Relaxed point defects in Pd5AgTe (P4/mmm)

Each is one defect in a periodic cell, named by the atoms that it adds and removes. Nearby atoms may have rearranged, and its site needn't be the most stable one. Unless it was free, the lattice is the bulk crystal's, which may come from another functional.

One interstitial H atom (Ag6HPd30Te6), relaxed in r2SCAN with the lattice free:
43
Lattice="8.022 0 0 -12.033 0 7.486 0 -12.0456 -0.0001" pbc="T T T"
Ag 6.019 -10.057 0.062
Pd 2.008 -4.035 1.945
Pd 0.024 -10.057 1.977
Pd 3.992 -10.057 1.977
Pd -2.003 -8.03 1.97
Pd 2.008 -8.038 1.955
Pd 0.007 -6.03 1.951
Pd 4.008 -6.03 1.951
Pd -2.003 -4.035 1.957
Pd 0.007 -2.039 1.951
Pd 4.008 -2.039 1.951
Pd -2.003 -0.04 1.969
Pd 2.008 -0.032 1.956
Te -4.003 -8.03 3.698
Te -0.003 -8.03 3.698
Te -4.013 -4.035 3.708
Te 0.007 -4.035 3.708
Te -4.002 -0.039 3.698
Te -0.004 -0.039 3.698
H -6.014 -10.064 5.417
Pd -2.003 -8.066 5.449
Pd -2.003 -4.035 5.447
Pd -2.003 -0.003 5.449
Pd -6.014 -12.034 5.481
Pd -7.986 -10.057 5.472
Pd -4.042 -10.057 5.472
Pd -6.014 -8.08 5.48
Pd -8.011 -6.047 5.456
Pd -4.017 -6.047 5.456
Pd -6.014 -4.035 5.461
Pd -8.011 -2.022 5.456
Pd -4.017 -2.022 5.456
Ag -10.025 -10.058 7.449
Ag -10.025 -6.038 7.436
Ag -6.014 -6.043 7.449
Pd -8.017 -4.035 7.441
Pd -4.011 -4.035 7.441
Ag -10.025 -2.031 7.436
Ag -6.014 -2.026 7.449
Pd -8.03 -8.045 7.465
Pd -3.998 -8.045 7.465
Pd -8.03 -0.024 7.465
Pd -3.998 -0.024 7.465
